Relaxed structures: amorphous SiO2/HfO2 with an oxide layer of 75% B and 25% Na

Each slab has the added oxide between SiO2 below and HfO2 above. Learned potentials melted, quenched and relaxed it. DFT then relaxed only its middle, for up to 12 steps.

A slab (B6Hf24Na2O106Si24), relaxed in r2SCAN:
162
Lattice="10.5 0 0 0 10.5 0 0 0 28" pbc="T T F"
O 5.556 5.339 5.016
O 2.915 6.08 5.043
O 4.749 7.971 5.137
O 3.831 10.454 5.056
O 6.627 9.704 5.159
O 1.243 9.675 5.29
Si 4.431 6.442 5.521
O 7.293 3.114 5.568
O 9.223 9.119 5.558
Si 5.069 9.499 5.595
O 1.045 4.351 5.677
O 0.517 7.113 5.675
Si 2.395 0.167 5.854
O 1.891 1.73 5.909
Si 1.555 5.878 5.932
O 9.864 2.401 5.98
Si 6.113 4.17 6.014
Si 0.204 8.68 6.067
Si 7.862 9.688 6.236
Si 0.844 2.901 6.413
Si 8.362 2.306 6.546
O 4.822 3.277 6.487
O 8.015 0.734 6.725
O 4.457 6.346 7.136
O 5.171 9.845 7.194
O 2.683 10.059 7.34
O 6.718 4.893 7.353
O 1.917 5.953 7.514
O 7.599 8.615 7.451
O 0.293 8.938 7.674
O 8.348 3.036 8.017
O 0.941 3.118 8.026
Si 4.509 2.993 8.066
Si 3.371 5.82 8.198
Si 4.021 10.445 8.176
O 3.85 1.557 8.265
Si 7.117 3.914 8.597
O 3.652 4.265 8.616
O 5.887 2.926 8.903
Si 7.674 8.623 9.123
Si 0 9.198 9.213
O 10.274 5.109 9.257
Si 0.698 3.762 9.492
O 3.918 9.564 9.474
O 8.931 9.555 9.454
O 3.343 6.685 9.557
O 0.82 10.457 9.735
O 8.224 7.059 9.765
O 0.332 7.751 9.864
O 7.6 4.599 9.988
O 6.397 9.095 10.027
Si 9.998 6.428 10.171
O 5.714 6.236 10.31
O 0.158 2.499 10.369
O 1.925 4.243 10.426
Si 4.902 9.418 10.731
Si 7.224 5.979 10.775
Si 0.746 1.066 10.918
Si 4.245 6.581 10.9
O 4.638 0.363 11.447
B 3.637 1.353 11.438
O 3.948 2.693 11.401
O 2.292 1.018 11.456
O 4.41 8.089 11.547
Si 2.889 3.942 11.725
O 10.015 5.984 11.668
O 3.71 5.386 11.863
O 10.146 0.744 12.015
O 7.537 6.241 12.288
O 9.394 8.743 12.418
Na 10.075 3.783 12.706
O 2.009 3.519 12.99
Si 9.523 10.187 13.107
Hf 9.253 6.982 13.407
O 8.032 0.186 13.497
O 5.827 0.923 13.931
B 6.816 0.011 14.049
O 0.703 7.7 14.141
O 10.125 5.442 14.344
O 0.047 10.303 14.333
O 10.336 2.694 14.682
O 2.786 0.38 14.76
Hf 1.87 2.403 14.845
O 6.396 9.419 14.845
O 8.104 7.707 14.932
Hf 1.525 9.254 15.138
O 3.994 2.606 15.218
Hf 1.298 6.029 15.222
O 8.002 2.861 15.313
B 6.927 8.228 15.386
Hf 4.687 0.785 15.55
B 9.358 3.08 15.545
O 2.374 4.369 15.591
O 2.865 7.631 15.686
B 6.946 2.668 16.156
O 6.206 7.681 16.398
O 6.571 1.389 16.578
O 9.706 3.713 16.706
O 1.581 1.999 16.755
O 6.157 3.635 16.785
Hf 3.862 3.812 16.918
O 0.71 9.204 16.875
O 0.601 6.132 16.994
O 4.556 5.683 17.199
Na 9.179 7.401 17.195
Hf 4.287 7.754 17.209
O 4.295 9.905 17.153
O 4.198 1.815 17.641
Si 9.044 4.072 18.136
O 8.163 5.462 18.126
B 4.122 0.399 18.252
O 2.472 4.02 18.454
O 2.639 7.546 18.506
Hf 6.213 2.181 18.606
O 8.072 2.862 18.583
Hf 6.197 5.638 18.569
Hf 1.629 1.953 18.691
Hf 1.446 5.849 18.741
O 2.801 0.259 18.827
Hf 1.264 9.16 18.754
O 5.341 7.34 19.029
O 0.27 0.503 19.121
O 10.371 4.154 19.112
O 5.239 0.442 19.163
O 5.282 3.923 19.157
O 0.121 7.491 19.202
O 1.228 2.201 20.818
O 6.477 2.201 20.816
O 1.229 5.701 20.82
O 6.479 5.703 20.818
O 1.232 9.196 20.823
O 6.479 9.199 20.819
O 3.951 2.209 21.012
O 9.2 2.2 21.01
O 3.949 5.712 21.014
O 9.201 5.704 21.014
O 3.951 9.207 21.014
O 9.203 9.201 21.014
Hf 5.066 0.457 21.3
Hf 10.317 0.452 21.301
Hf 5.066 3.96 21.3
Hf 10.316 3.952 21.301
Hf 5.068 7.458 21.302
Hf 10.32 7.453 21.306
Hf 2.481 2.207 22.402
Hf 7.728 2.2 22.401
Hf 2.48 5.708 22.406
Hf 7.731 5.702 22.403
Hf 2.483 9.205 22.407
Hf 7.732 9.201 22.403
O 1.185 0.457 22.776
O 3.627 0.459 22.825
O 6.433 0.455 22.775
O 8.876 0.451 22.825
O 8.876 3.949 22.824
O 1.185 3.958 22.776
O 3.627 3.959 22.826
O 6.434 3.956 22.774
O 1.189 7.452 22.781
O 3.632 7.46 22.833
O 6.439 7.453 22.776
O 8.881 7.453 22.831

A slab (B6Hf24Na2O106Si24), relaxed in r2SCAN:
162
Lattice="10.5 0 0 0 10.5 0 0 0 28" pbc="T T F"
O 7.792 6.409 5.082
O 9.318 0.576 5.196
O 6.5 4.325 5.235
O 5.131 6.697 5.19
O 0.735 9.336 5.22
O 4.4 3.028 5.272
O 9.634 3.344 5.366
O 7.236 1.981 5.521
O 1.735 3.892 5.457
O 2.828 7.731 5.479
O 10.344 5.91 5.573
Si 6.416 5.857 5.657
Si 5.953 2.95 5.837
O 9.013 8.357 5.836
Si 8.843 1.992 5.856
Si 9.833 9.723 5.932
Si 0.259 4.372 5.976
Si 9.035 6.769 6.038
Si 2.049 9.017 6.077
Si 3.193 3.701 6.185
O 2.794 10.474 6.185
Si 3.943 6.858 6.293
O 3.531 5.275 6.666
O 3.059 2.506 7.308
O 6.294 5.914 7.286
O 9.304 1.963 7.425
O 5.747 2.725 7.426
Si 2.815 0.906 7.537
O 4.352 7.884 7.529
O 9.842 10.011 7.532
O 0.318 4.396 7.604
O 8.743 6.346 7.61
O 1.593 8.544 7.56
O 1.346 0.961 8.228
Si 10.226 0.905 8.259
O 3.918 0.04 8.422
Si 7.461 5.685 8.388
O 7.516 4.09 8.705
Si 4.245 8.95 8.767
Si 6.198 3.14 8.92
O 1.547 6.24 9.015
Si 1.635 7.859 9.018
Si 0.616 4.888 9.105
O 7.216 6.738 9.587
O 5.626 8.889 9.578
O 6.712 1.835 9.737
O 3.047 8.327 9.688
O 9.729 0.837 9.787
O 5.059 3.917 9.77
O 1.329 3.69 9.94
O 0.443 8.438 9.941
O 9.774 5.299 9.962
Si 6.863 8.156 10.3
O 8.042 9.287 10.359
Si 8.925 0.028 10.915
O 4.042 2.126 11.305
Si 6.677 1.689 11.361
Si 4.698 3.736 11.406
Si 1.581 3.541 11.573
Si 9.668 5.517 11.584
Si 0.27 8.407 11.556
O 5.693 0.481 11.809
B 4.386 0.923 11.83
O 8.137 1.116 11.828
O 3.072 4.249 11.805
O 6.554 7.607 11.791
O 9.963 7.081 11.943
O 6.184 3.059 12.045
O 5.296 5.3 11.982
O 10.014 9.85 11.956
O 8.112 5.34 12.071
O 1.344 2.067 12.211
O 0.381 4.576 12.166
Na 2.96 6.529 12.33
O 1.625 8.668 12.34
O 3.506 0.098 12.431
Si 6.667 6.066 12.359
Hf 1.671 0.16 12.937
O 6.586 6.522 13.968
O 1.067 6.48 14.273
O 3.239 7.489 14.416
B 0.901 5.171 14.789
O 1.888 10.365 14.81
Na 7.838 0.747 14.88
O 5.893 9.68 14.882
O 10.178 4.642 15.005
B 1.988 7.222 14.961
O 2.095 4.613 15.173
B 7.215 6.093 15.197
Hf 5.076 7.593 15.178
O 7.315 4.788 15.401
B 5.095 10.4 15.556
O 4.22 0.684 16.028
O 7.281 7.138 16.091
O 1.65 7.723 16.221
O 4.863 6.05 16.322
Hf 2.46 9.678 16.618
O 7.847 2.635 16.663
O 0.856 2.693 16.739
O 4.27 8.589 16.691
Hf 9.544 3.92 16.797
O 8.564 10.383 16.784
O 4.4 3.33 16.921
Hf 2.421 4.147 17.079
O 0.507 10.142 17.136
Hf 6.265 4.317 17.153
O 0.543 5.197 17.526
B 9.677 10.25 17.517
O 8.28 5.154 17.766
O 2.736 0.514 18.099
O 6.023 0.517 18.051
Hf 4.461 1.69 18.192
O 2.851 5.78 18.196
Hf 1.029 6.976 18.211
Hf 7.746 7.013 18.221
Hf 4.439 7.088 18.219
Hf 7.792 1.383 18.257
Hf 0.874 1.506 18.336
O 5.995 5.724 18.52
O 9.647 7.807 18.522
O 9.653 2.849 18.671
O 2.529 2.909 18.749
O 6.217 2.949 18.725
O 6.162 8.208 18.711
O 2.586 8.293 18.658
O 9.595 0.299 18.796
O 0.882 1.772 20.359
O 4.38 1.773 20.358
O 7.88 1.774 20.36
O 0.882 7.024 20.351
O 4.383 7.024 20.35
O 7.884 7.024 20.352
O 0.882 4.299 20.548
O 4.379 4.299 20.546
O 7.881 4.3 20.548
O 0.882 9.551 20.548
O 4.387 9.552 20.547
O 7.885 9.553 20.545
Hf 2.63 3.182 20.841
Hf 6.13 3.184 20.838
Hf 9.63 3.184 20.84
Hf 2.634 8.436 20.831
Hf 6.135 8.436 20.831
Hf 9.633 8.435 20.834
Hf 0.883 0.519 21.942
Hf 4.385 0.519 21.941
Hf 7.884 0.52 21.942
Hf 0.883 5.771 21.936
Hf 4.381 5.772 21.934
Hf 7.882 5.772 21.936
O 2.63 1.812 22.316
O 6.128 1.816 22.314
O 9.634 1.814 22.314
O 2.631 7.064 22.303
O 6.132 7.067 22.306
O 9.635 7.065 22.308
O 2.633 4.622 22.365
O 6.13 4.626 22.36
O 9.631 4.624 22.363
O 2.635 9.87 22.361
O 6.137 9.873 22.363
O 9.63 9.871 22.366

A slab (B6Hf24Na2O106Si24), relaxed in r2SCAN:
162
Lattice="10.5 0 0 0 10.5 0 0 0 29" pbc="T T F"
O 3.676 7.601 5.459
O 3.082 10.198 5.592
O 2.661 4.949 5.749
O 5.307 5.463 5.674
O 2.122 2.226 5.755
O 0.123 4.007 5.95
O 5.762 9.239 5.965
Si 3.829 6.07 6.056
Si 4.127 9.036 6.138
O 0.396 0.261 6.183
O 7.866 4.524 6.208
O 7.292 7.121 6.199
Si 1.979 0.696 6.331
O 8.884 2.026 6.308
Si 1.704 3.715 6.312
O 8.358 9.813 6.262
Si 9.169 3.607 6.633
Si 6.698 5.622 6.555
Si 7.172 8.71 6.631
Si 9.377 0.523 6.761
O 3.804 6.419 7.639
O 4.008 9.13 7.754
O 2.336 0.606 7.926
O 1.901 3.538 7.915
O 6.119 5.39 8.107
O 9.402 3.874 8.218
O 7.287 8.563 8.265
O 9.405 0.626 8.388
O 8.967 6.445 8.502
Si 3.455 10.267 8.75
Si 4.685 5.792 8.83
Si 9.754 5.168 9.123
O 0.86 5.498 9.175
Si 8.414 7.812 9.176
O 9.778 8.701 9.239
O 4.608 0.813 9.273
Si 1.996 4.325 9.3
O 3.575 4.725 9.467
Si 9.743 10.252 9.695
O 2.961 9.408 10.023
O 5.062 6.75 10.061
O 0.599 0.22 10.443
O 1.411 3.396 10.503
O 9.124 4.833 10.552
O 7.847 7.498 10.634
O 8.549 10.315 10.792
Si 4.975 1.223 10.864
O 6.497 1.708 11.139
O 4.108 2.458 11.56
Si 3.458 9.337 11.565
Si 4.808 6.654 11.663
O 4.744 10.33 11.688
O 4.432 5.137 12.024
O 3.729 7.812 12.027
Si 0.912 0.2 12.053
Si 1.092 3.274 12.093
Si 8.925 4.681 12.129
Si 7.656 7.352 12.227
O 7.776 3.597 12.438
Si 8.702 10.092 12.405
O 0.921 1.739 12.517
O 6.131 6.959 12.507
O 2.282 9.968 12.45
Si 7.179 2.105 12.576
Si 3.885 3.73 12.58
O 10.326 4.105 12.7
O 2.324 3.945 12.84
O 8.605 6.138 12.759
O 10.249 9.855 12.765
O 7.915 8.785 12.912
O 8.248 0.994 13.017
O 6.147 2.084 13.805
O 4.445 3.636 14.114
B 5.539 2.985 14.618
O 1.869 5.954 14.929
Na 0.149 4.443 15.233
B 1.817 7.14 15.312
O 0.362 0.356 15.464
O 6.957 5.426 15.452
Na 4.163 5.587 15.62
O 1.866 8.301 15.814
O 1.495 2.49 15.892
O 5.968 3.287 15.875
O 8.521 3.588 15.943
O 9.374 8.946 15.923
O 5.794 7.438 16.009
B 7.294 4.207 16.128
B 0.625 1.506 16.158
B 6.814 6.578 16.174
B 10.357 9.793 16.187
O 7.654 6.769 17.287
O 10.433 1.644 17.391
O 3.774 1.804 17.625
O 3.717 4.315 17.607
O 7.094 4.328 17.639
O 3.623 7.008 17.614
O 0.351 9.66 17.552
O 7.197 1.787 17.738
O 0.249 4.217 17.738
O 0.24 7.087 17.7
O 3.704 9.538 17.676
Hf 5.32 8.315 17.837
O 7.155 9.359 17.779
Hf 8.912 2.997 17.919
Hf 2.085 3.059 17.851
Hf 8.986 8.246 17.864
Hf 5.448 2.905 18.005
Hf 1.996 8.2 17.987
Hf 7.198 0.349 19.174
Hf 0.174 0.423 19.212
Hf 3.7 0.404 19.167
O 1.875 1.561 19.234
Hf 3.72 5.64 19.167
Hf 0.229 5.657 19.176
Hf 7.281 5.664 19.203
O 5.575 6.785 19.175
O 9 1.527 19.442
O 8.933 6.791 19.434
O 5.446 1.491 19.482
O 1.981 6.767 19.478
O 5.455 4.239 19.62
O 8.893 4.243 19.586
O 2.03 4.258 19.607
O 1.923 9.514 19.616
O 5.401 9.498 19.632
O 9.057 9.485 19.552
O 0.203 0.137 21.286
O 3.712 0.135 21.289
O 7.212 0.138 21.284
O 0.205 5.388 21.297
O 3.714 5.387 21.294
O 7.216 5.39 21.296
O 0.211 2.862 21.485
O 3.716 2.858 21.483
O 7.213 2.861 21.488
O 0.214 8.108 21.485
O 3.715 8.108 21.485
O 7.218 8.108 21.488
Hf 1.964 3.975 21.774
Hf 5.465 3.974 21.776
Hf 8.962 3.978 21.779
Hf 1.964 9.223 21.771
Hf 5.467 9.222 21.769
Hf 8.964 9.224 21.769
Hf 0.21 1.387 22.872
Hf 3.714 1.385 22.872
Hf 7.213 1.384 22.872
Hf 0.213 6.638 22.881
Hf 3.715 6.638 22.877
Hf 7.216 6.637 22.882
O 1.957 0.09 23.242
O 5.466 0.088 23.242
O 8.959 0.091 23.244
O 1.965 5.341 23.249
O 1.965 2.531 23.295
O 5.462 2.53 23.302
O 8.962 2.533 23.302
O 5.465 5.34 23.251
O 8.961 5.341 23.259
O 1.965 7.784 23.3
O 5.465 7.782 23.3
O 8.967 7.786 23.304

A slab (B6Hf24Na2O106Si24), relaxed in r2SCAN:
162
Lattice="10.5 0 0 0 10.5 0 0 0 29" pbc="T T F"
O 2.317 4.683 5.449
O 4.77 3.497 5.642
O 10.159 4.002 5.611
O 4.715 6.122 5.719
O 7.372 3.883 6.001
Si 3.841 4.795 6.041
O 1.594 2.268 6.222
Si 1.159 3.825 6.237
O 6.919 7.622 6.253
O 6.469 1.469 6.474
Si 6.066 3.047 6.525
O 2.811 0.039 6.595
Si 8.874 3.632 6.562
O 8.157 9.908 6.595
Si 5.41 7.195 6.729
O 4.389 8.449 6.797
O 8.982 2.022 6.856
O 9.612 7.793 7.009
Si 8.081 8.376 7.137
Si 7.846 0.887 7.152
Si 2.26 1.358 7.371
Si 3.17 9.232 7.488
O 3.602 4.779 7.64
O 1.856 8.238 7.655
O 1.033 4.197 7.824
O 8.996 4.578 7.885
O 5.712 3.369 8.097
Si 0.318 7.854 8.13
O 3.384 2.216 8.183
O 5.585 6.609 8.244
O 1.217 0.791 8.474
Si 4.162 3.597 8.582
O 7.768 0.681 8.737
Si 10.361 4.846 8.738
O 7.567 8.204 8.696
O 0.245 6.421 8.904
O 3.718 9.927 8.864
O 10.392 9.069 9.106
Si 6.325 7.448 9.441
Si 0.466 0.004 9.655
O 5.575 1.062 9.781
O 10.147 3.955 10.045
O 5.569 8.743 10.013
O 3.904 3.906 10.095
Si 4.783 10.138 10.064
O 9.923 1.128 10.162
Si 7.172 1.157 10.162
O 7.957 2.521 10.682
Si 9.604 2.599 10.749
O 6.506 6.396 10.674
O 1.313 10.169 10.992
O 7.224 0.166 11.482
Si 3.416 4.163 11.585
O 1.915 4.865 11.7
O 2.626 8.094 11.731
O 4.568 10.367 11.704
O 10.474 2.756 12.127
Si 5.708 6.152 12.099
O 4.716 4.842 12.231
Si 1.545 9.151 12.216
O 2.795 2.797 12.316
O 4.737 7.386 12.284
Si 5.99 0.039 12.548
Si 1.313 3.581 12.573
B 3.429 7.514 12.767
O 0.288 8.541 13.12
O 6.814 6.015 13.276
O 5.847 1.427 13.406
Na 3.444 1.084 13.546
O 6.072 9.328 13.603
O 1.938 9.947 13.653
O 6.526 3.587 14.006
O 3.002 7.246 13.962
O 1.117 3.9 14.113
B 0.947 9.11 14.212
B 6.503 2.271 14.308
Si 7.061 5.025 14.537
B 6.847 9.286 14.74
O 8.115 9.814 14.656
O 8.658 4.918 14.878
O 7.108 1.817 15.435
O 2.716 2.034 15.46
B 9.559 5.691 15.549
O 9.434 7.056 15.533
O 0.685 8.992 15.533
Na 4.285 7.076 15.671
O 10.151 1.72 15.782
Hf 1.053 3.045 15.852
O 6.271 5.499 15.869
O 6.296 8.826 15.909
Hf 8.562 0.618 16.036
O 0.057 5.028 16.282
B 3.408 1.403 16.468
Si 10.085 8.239 16.465
O 4.745 1.63 16.619
O 9.223 9.463 17.142
O 2.716 0.613 17.343
O 2.657 6.919 17.547
O 1.998 3.784 17.613
O 7.615 3.615 17.715
O 7.28 0.383 17.762
O 7.773 7.14 17.804
O 0.064 7.391 17.771
Hf 6.528 5.421 17.881
Hf 6.398 8.739 17.917
Hf 6.084 2.148 18.021
Hf 1.177 5.652 17.955
O 5.042 4.072 18.344
O 5.288 6.972 18.319
O 4.611 9.306 18.723
O 9.766 1.815 18.887
Hf 3.175 0.221 19.215
O 10.072 5.284 19.218
Hf 3.515 7.465 19.198
Hf 8.863 0.052 19.316
O 4.583 1.763 19.296
Hf 3.295 3.484 19.254
Hf 8.827 3.516 19.329
Hf 9.064 7.213 19.346
O 7.494 5.386 19.745
O 2.452 5.454 19.684
O 2.26 8.952 19.745
O 7.388 8.953 19.696
O 9.926 8.979 19.721
O 2.107 1.941 19.79
O 7.343 2.033 19.792
O 3.358 0.186 21.386
O 8.609 0.179 21.394
O 3.356 3.687 21.39
O 8.607 3.684 21.394
O 3.352 7.195 21.388
O 8.603 7.184 21.393
O 0.832 0.187 21.581
O 6.083 0.185 21.587
O 0.831 3.688 21.582
O 6.083 3.686 21.588
O 0.827 7.188 21.582
O 6.078 7.186 21.585
Hf 1.948 1.937 21.871
Hf 7.198 1.935 21.88
Hf 1.945 5.439 21.873
Hf 7.195 5.438 21.878
Hf 1.947 8.937 21.87
Hf 7.197 8.935 21.878
Hf 4.611 0.184 22.972
Hf 9.866 0.183 22.974
Hf 4.611 3.685 22.975
Hf 9.863 3.684 22.975
Hf 4.608 7.187 22.973
Hf 9.861 7.186 22.974
O 3.319 1.938 23.343
O 8.572 1.937 23.349
O 3.316 5.441 23.344
O 8.569 5.438 23.348
O 3.318 8.942 23.344
O 0.512 1.934 23.395
O 5.76 1.935 23.4
O 0.51 5.436 23.397
O 5.756 5.436 23.401
O 0.512 8.936 23.397
O 5.759 8.934 23.4
O 8.569 8.935 23.351

A slab (B6Hf24Na2O106Si24), relaxed in r2SCAN:
162
Lattice="10.5 0 0 0 10.5 0 0 0 29" pbc="T T F"
O 1.498 8.148 5.352
O 4.139 8.991 5.482
O 9.318 9.075 5.454
O 6.758 9.815 5.721
O 3.448 6.298 5.772
Si 2.994 7.885 5.955
Si 0.307 8.926 6.143
O 0.81 10.486 6.246
Si 5.265 9.789 6.408
Si 8.231 9.89 6.38
O 5.073 0.924 6.582
O 8.931 0.849 6.771
O 4.364 3.748 6.812
O 0.397 2.699 7.024
Si 3.603 5.219 7.033
Si 0.012 1.104 7.135
Si 4.455 2.186 7.419
O 2.082 4.79 7.463
O 2.952 1.601 7.618
O 2.825 8.132 7.563
O 10.45 8.149 7.561
O 5.263 8.869 7.785
O 8.076 9.159 7.813
Si 1.056 3.74 8.133
O 4.382 6.175 8.14
O 8.307 6.559 8.232
Si 4.171 7.804 8.421
Si 9.045 8.014 8.391
O 0.596 0.721 8.633
O 5.297 2.321 8.818
O 6.665 4.502 8.933
O 10.365 4.466 8.939
Si 2.056 1.378 8.951
O 1.787 2.932 9.348
Si 7.571 5.761 9.468
Si 5.791 3.461 9.829
O 9.373 8.318 9.937
O 4.069 8.15 9.968
O 2.728 0.585 10.158
O 6.629 6.723 10.388
Si 10.223 4.839 10.497
O 8.694 5.354 10.573
O 4.587 4.145 10.726
O 0.871 5.943 10.788
O 6.385 2.654 11.127
Si 9.278 8.682 11.502
Si 3.897 8.339 11.553
O 10.337 3.712 11.653
Si 3.015 0.688 11.757
Si 6.699 7.27 11.919
O 2.466 7.724 11.934
O 9.831 10.141 11.857
Si 5.021 3.149 12.019
O 7.731 8.517 11.97
O 3.894 1.964 12.119
Si 1.129 6.864 12.09
O 3.893 9.862 12.062
O 5.152 7.616 12.309
O 10.269 7.699 12.318
O 1.625 0.697 12.599
Si 0.101 0.398 13.067
Si 9.815 3.31 13.131
O 7.175 6.244 13.079
O 9.687 1.733 13.232
O 5.396 3.704 13.413
O 1.355 5.998 13.414
O 8.344 3.914 13.48
Na 4.907 5.721 14.066
Si 8.004 5.357 14.152
Na 6.685 1.942 14.265
O 0.316 3.819 14.312
Si 0.467 5.413 14.628
O 9.434 5.996 14.603
O 0.013 10.273 14.556
O 7.487 10.195 15.025
O 7.017 5.203 15.422
B 7.214 9.113 15.825
O 1.29 5.724 15.949
O 3.669 5.919 15.866
Hf 9.227 0.075 16.032
O 4.329 3.62 16.121
B 2.448 6.502 16.126
O 6.014 8.631 16.186
O 8.219 1.91 16.415
O 8.441 8.669 16.431
O 5.734 1.785 16.529
O 2.337 7.756 16.576
B 4.202 4.904 16.749
B 4.538 2.5 16.85
B 6.796 5.173 16.783
B 6.975 2.02 17.066
O 5.552 5.292 17.293
O 7.852 5.002 17.675
O 3.615 2.102 17.79
O 10.116 10.13 17.82
O 0.256 2.118 17.922
O 3.276 4.79 17.918
Hf 5.494 8.871 18.123
O 3.678 9.889 18.095
O 0.224 4.594 18.238
O 7.195 10.191 18.183
O 7.089 2.545 18.319
Hf 1.887 3.283 18.432
Hf 9.098 3.264 18.358
O 0.2 7.649 18.38
Hf 2.224 8.368 18.478
Hf 8.834 8.52 18.574
O 4.142 7.438 18.74
O 6.92 7.528 18.71
Hf 0.157 0.635 19.558
Hf 3.726 0.738 19.633
Hf 7.275 5.767 19.617
Hf 3.696 5.734 19.669
Hf 0.206 6.032 19.661
Hf 7.025 0.916 19.768
O 1.946 1.8 19.793
O 8.991 1.815 19.79
O 2.017 6.945 19.911
O 5.297 1.832 19.981
O 8.93 6.962 19.962
O 1.803 9.766 19.987
O 2.019 4.438 20.112
O 8.859 4.443 20.055
O 5.491 4.91 20.121
O 5.453 9.791 20.08
O 9.04 9.757 20.147
O 0.196 0.432 21.77
O 3.681 0.425 21.764
O 7.201 0.427 21.769
O 0.198 5.681 21.765
O 3.697 5.677 21.768
O 7.179 5.68 21.77
O 3.69 3.148 21.951
O 0.191 3.158 21.967
O 7.186 3.154 21.957
O 0.196 8.404 21.957
O 3.694 8.4 21.959
O 7.197 8.404 21.967
Hf 1.944 4.271 22.248
Hf 8.938 4.269 22.25
Hf 5.444 9.515 22.249
Hf 5.436 4.274 22.252
Hf 1.945 9.522 22.25
Hf 8.948 9.523 22.256
Hf 3.688 1.684 23.346
Hf 7.189 1.687 23.348
Hf 0.196 6.938 23.348
Hf 0.192 1.685 23.354
Hf 3.693 6.934 23.352
Hf 7.192 6.933 23.354
O 1.94 0.394 23.726
O 5.438 0.393 23.712
O 8.946 0.395 23.727
O 1.945 5.644 23.72
O 5.438 5.642 23.73
O 8.941 5.644 23.716
O 1.945 2.836 23.776
O 5.436 2.834 23.776
O 8.934 2.835 23.776
O 1.943 8.086 23.778
O 5.443 8.084 23.779
O 8.948 8.084 23.779

A slab (B6Hf24Na2O106Si24), relaxed in r2SCAN:
162
Lattice="10.5 0 0 0 10.5 0 0 0 29" pbc="T T F"
O 9.98 6.447 5.406
O 8.835 9.25 5.426
O 8.344 1.584 5.833
O 1.002 4.284 5.752
Si 9.176 7.733 6.044
O 8.813 4.104 6.147
O 4.013 0.08 6.207
O 3.7 4.014 6.169
Si 10.143 5.045 6.246
O 7.734 7.048 6.236
O 5.351 8.254 6.2
O 2.123 1.965 6.272
Si 8.335 0.041 6.355
O 6.27 3.27 6.418
Si 2.203 3.553 6.577
O 1.362 9.98 6.631
Si 7.845 2.907 6.668
O 6.756 10.362 6.694
O 5.545 5.747 6.787
Si 5.262 9.753 6.823
Si 2.582 0.539 6.86
Si 6.294 7.138 6.917
Si 5.084 4.227 6.986
O 10.095 8.07 7.341
O 9.394 0.018 7.61
Si 0.196 9.522 7.696
O 10.331 5.324 7.848
O 1.98 3.914 8.165
O 7.871 2.614 8.283
O 4.989 9.603 8.41
O 2.798 0.661 8.459
O 6.611 7.559 8.464
O 4.756 4.007 8.555
Si 0.583 4.335 8.895
O 10.26 2.956 9.068
O 0.914 9.46 9.145
Si 6.038 8.783 9.36
Si 8.775 2.697 9.62
Si 2.081 10.435 9.756
O 7.211 9.767 9.879
Si 4.685 3.843 10.144
O 0.859 5.155 10.25
O 8.688 1.335 10.49
O 8.419 4.027 10.501
O 3.214 9.632 10.529
O 5.324 8.133 10.632
O 3.262 4.354 10.71
O 5.943 4.684 10.685
O 1.378 0.842 10.903
O 4.865 2.396 10.881
Si 8.164 10.402 11.008
O 9.423 9.334 11.194
Si 1.812 4.499 11.381
Si 3.987 8.565 11.425
Si 7.268 4.42 11.572
O 3.067 7.24 11.575
O 0.991 3.178 11.829
B 9.603 8.195 11.794
Si 1.517 1.706 12.271
O 9.787 7.11 12.334
Si 4.543 2.383 12.506
O 7.532 10.447 12.473
O 7.421 3.161 12.629
O 7.187 5.712 12.561
O 3.039 1.894 12.706
O 1.913 5.314 12.769
O 4.369 9.082 12.88
Si 2.675 6.713 13.052
O 5.403 1.248 13.201
O 4.774 3.849 13.185
O 0.764 1.179 13.605
Na 10.284 5.123 13.687
O 1.669 7.758 13.739
Si 6.721 0.527 13.757
Hf 5.815 5.389 13.927
B 7.37 2.997 14.009
O 4.013 6.591 13.983
O 7.56 1.727 14.5
O 7.056 4.056 14.832
Hf 4.693 8.697 14.788
O 6.286 9.874 14.774
O 10.283 3.259 14.933
B 0.901 7.569 14.879
Si 0.595 1.933 15.081
O 6.182 6.999 15.169
O 0.812 6.327 15.431
O 0.369 8.686 15.433
O 3.161 9.625 15.523
O 2.127 1.929 15.855
O 0.009 0.771 16.141
O 2.524 4.259 16.136
Na 8.772 4.051 16.353
B 2.76 2.992 16.464
B 6.084 7.235 16.529
Hf 1.539 9.73 16.587
O 4.966 7.956 16.901
Hf 1.737 5.776 17.189
O 7.052 6.772 17.341
O 1.849 7.832 17.433
O 3.679 2.74 17.523
B 6.893 0.77 17.553
O 7.422 2.122 17.561
O 7.916 10.375 17.618
O 5.586 0.524 17.681
O 10.336 2.925 17.765
Hf 9.521 1.008 17.949
O 3.612 5.906 18.169
O 0.029 6.013 18.275
O 0.153 9.847 18.372
O 3.08 9.821 18.367
Hf 3.923 1.049 18.722
Hf 3.748 7.861 18.721
O 1.817 4.512 19.03
O 8.396 4.707 19.077
Hf 0.236 7.941 19.114
O 5.802 4.706 19.21
Hf 7.162 6.388 19.227
Hf 7.12 3.143 19.288
Hf 3.727 4.038 19.278
Hf 10.378 4.066 19.29
O 2.49 2.098 19.707
O 8.98 2.142 19.749
O 5.472 7.409 19.718
O 5.321 2.211 19.751
O 2.018 7.448 19.835
O 8.886 7.399 19.759
O 0.231 3.456 21.375
O 3.73 3.454 21.379
O 7.234 3.459 21.381
O 0.236 8.705 21.388
O 3.745 8.708 21.386
O 7.24 8.71 21.391
O 0.236 0.931 21.57
O 3.736 0.932 21.576
O 7.237 0.935 21.582
O 0.236 6.184 21.574
O 3.736 6.185 21.573
O 7.236 6.186 21.581
Hf 1.985 2.05 21.86
Hf 5.485 2.05 21.867
Hf 8.987 2.051 21.863
Hf 1.987 7.301 21.868
Hf 5.488 7.302 21.873
Hf 8.988 7.304 21.873
Hf 0.234 4.714 22.958
Hf 3.732 4.715 22.96
Hf 7.234 4.715 22.965
Hf 0.238 9.968 22.966
Hf 3.737 9.966 22.968
Hf 7.238 9.968 22.972
O 1.983 3.425 23.329
O 5.483 3.425 23.334
O 8.985 3.426 23.332
O 1.99 8.676 23.337
O 5.488 8.678 23.342
O 8.988 8.677 23.345
O 1.984 0.618 23.391
O 5.484 0.618 23.396
O 8.991 0.619 23.393
O 1.985 5.864 23.389
O 5.482 5.864 23.396
O 8.987 5.865 23.393
